Relaxed structures: Fm-3m Ag(111) on F-43m BeSe(110)

10 cells of Ag(111) on 4 of BeSe(110), with [1-21] along [001]; the film is strained by +3.1% and +1.0% in the plane and −1.4% along its normal. The learned potential PET-MAD placed the film on the substrate, for up to three pairs of terminations. DFT then relaxed up to 6 Å on each side of the interface, with the rest of the substrate held and the rest of the film rigid, and the same atoms of each slab alone.

The interface (Ag50Be40Se40), relaxed in r2SCAN+rVV10:
130
Lattice="0 5.1555 0 -14.582 0 0 0 0 43.2" pbc="T T F"
Se -14.58 1.208 7.587
Se -10.934 1.208 7.587
Se -7.289 1.208 7.587
Se -3.643 1.208 7.587
Be -12.757 2.209 8.135
Be -9.112 2.209 8.135
Be -5.466 2.209 8.135
Be -1.821 2.209 8.135
Be -14.579 0.011 9.466
Be -10.934 0.011 9.466
Be -7.288 0.011 9.466
Be -3.643 0.011 9.466
Se -12.758 3.871 9.528
Se -9.112 3.871 9.528
Se -5.467 3.871 9.528
Se -1.821 3.871 9.528
Se -10.936 1.28 11.335
Se -7.29 1.28 11.335
Se -3.645 1.28 11.335
Se 0.001 1.28 11.335
Be -12.758 2.573 11.357
Be -9.112 2.573 11.357
Be -5.467 2.573 11.357
Be -1.821 2.573 11.357
Be -10.937 0 13.156
Be -7.291 0 13.156
Be -3.646 0 13.156
Be 0 0 13.156
Se -12.759 3.867 13.156
Se -9.114 3.867 13.156
Se -5.468 3.867 13.156
Se -1.823 3.867 13.156
Se -10.937 1.289 14.979
Se -7.291 1.289 14.979
Se -3.646 1.289 14.979
Se 0 1.289 14.979
Be -12.759 2.578 14.979
Be -9.114 2.578 14.979
Be -5.468 2.578 14.979
Be -1.823 2.578 14.979
Be -10.937 0 16.802
Be -7.291 0 16.802
Be -3.646 0 16.802
Be 0 0 16.802
Se -12.759 3.867 16.802
Se -9.114 3.867 16.802
Se -5.468 3.867 16.802
Se -1.823 3.867 16.802
Se -10.937 1.289 18.624
Se -7.291 1.289 18.624
Se -3.646 1.289 18.624
Se 0 1.289 18.624
Be -12.759 2.578 18.624
Be -9.114 2.578 18.624
Be -5.468 2.578 18.624
Be -1.823 2.578 18.624
Be 0 0.003 20.441
Se -12.757 3.873 20.434
Se -9.112 3.862 20.434
Se -5.471 3.862 20.434
Se -1.824 3.875 20.434
Be -7.291 5.146 20.45
Be -10.933 5.151 20.444
Be -3.649 5.152 20.444
Be -9.097 2.532 22.21
Be -5.488 2.536 22.213
Be -12.741 2.575 22.234
Be -1.837 2.578 22.235
Se -10.931 1.289 22.278
Se -7.292 1.254 22.302
Se -3.65 1.296 22.274
Se 0.001 1.328 22.257
Be -14.579 5.08 23.921
Se -9.122 3.785 24.037
Se -5.459 3.795 24.038
Be -10.899 5.068 24.005
Be -3.679 5.069 23.988
Se -12.764 3.867 24.052
Se -1.817 3.872 24.053
Be -7.296 5.057 24.099
Ag -10.25 2.589 26.346
Ag -4.419 2.584 26.347
Ag -11.643 0.118 26.407
Ag -8.759 0.14 26.361
Ag -5.922 0.137 26.367
Ag -3.025 0.114 26.412
Ag -0.039 0.1 26.439
Ag -13.172 2.558 26.37
Ag -7.336 2.6 26.36
Ag -1.499 2.554 26.373
Ag -13.162 0.944 28.703
Ag -1.508 0.942 28.704
Ag -10.245 0.959 28.686
Ag -7.336 0.959 28.683
Ag -4.426 0.957 28.688
Ag -11.702 3.522 28.66
Ag -8.792 3.541 28.662
Ag -5.879 3.538 28.662
Ag -2.969 3.519 28.661
Ag -0.044 3.509 28.669
Ag -11.71 1.833 30.985
Ag -8.794 1.833 30.985
Ag -5.877 1.833 30.985
Ag -2.961 1.833 30.985
Ag -0.044 1.833 30.985
Ag -13.168 4.411 30.985
Ag -10.252 4.411 30.985
Ag -7.335 4.411 30.985
Ag -4.419 4.411 30.985
Ag -1.503 4.411 30.985
Ag -11.709 0.12 33.305
Ag -8.793 0.12 33.305
Ag -5.876 0.12 33.305
Ag -2.96 0.12 33.305
Ag -0.043 0.12 33.305
Ag -13.167 2.697 33.305
Ag -10.251 2.697 33.305
Ag -7.334 2.697 33.305
Ag -4.418 2.697 33.305
Ag -1.502 2.697 33.305
Ag -13.167 0.975 35.625
Ag -10.251 0.975 35.625
Ag -7.334 0.975 35.625
Ag -4.418 0.975 35.625
Ag -1.501 0.975 35.625
Ag -11.709 3.553 35.625
Ag -8.792 3.553 35.625
Ag -5.876 3.553 35.625
Ag -2.96 3.553 35.625
Ag -0.043 3.553 35.625

The strained slab of Fm-3m Ag(111) alone (Ag50), relaxed in r2SCAN+rVV10:
50
Lattice="0 5.1555 0 -14.582 0 0 0 0 22.4" pbc="T T F"
Ag -11.709 0.048 6.569
Ag -8.791 0.049 6.569
Ag -5.88 0.049 6.571
Ag -2.961 0.047 6.57
Ag -0.044 0.048 6.571
Ag -13.169 2.625 6.571
Ag -10.251 2.626 6.57
Ag -7.334 2.628 6.57
Ag -4.417 2.626 6.569
Ag -1.502 2.624 6.569
Ag -13.167 0.93 8.885
Ag -10.25 0.928 8.884
Ag -7.335 0.931 8.886
Ag -4.418 0.931 8.884
Ag -1.503 0.929 8.884
Ag -11.709 3.508 8.885
Ag -8.793 3.506 8.886
Ag -5.876 3.508 8.885
Ag -2.961 3.507 8.885
Ag -0.043 3.507 8.886
Ag -11.711 1.812 11.191
Ag -8.794 1.812 11.191
Ag -5.878 1.812 11.191
Ag -2.961 1.812 11.191
Ag -0.045 1.812 11.191
Ag -13.169 4.39 11.191
Ag -10.252 4.39 11.191
Ag -7.336 4.39 11.191
Ag -4.42 4.39 11.191
Ag -1.503 4.39 11.191
Ag -11.71 0.099 13.51
Ag -8.793 0.099 13.51
Ag -5.877 0.099 13.51
Ag -2.96 0.099 13.51
Ag -0.044 0.099 13.51
Ag -13.168 2.677 13.51
Ag -10.251 2.677 13.51
Ag -7.335 2.677 13.51
Ag -4.419 2.677 13.51
Ag -1.502 2.677 13.51
Ag -13.168 0.954 15.831
Ag -10.251 0.954 15.831
Ag -7.335 0.954 15.831
Ag -4.418 0.954 15.831
Ag -1.502 0.954 15.831
Ag -11.709 3.532 15.831
Ag -8.793 3.532 15.831
Ag -5.877 3.532 15.831
Ag -2.96 3.532 15.831
Ag -0.044 3.532 15.831
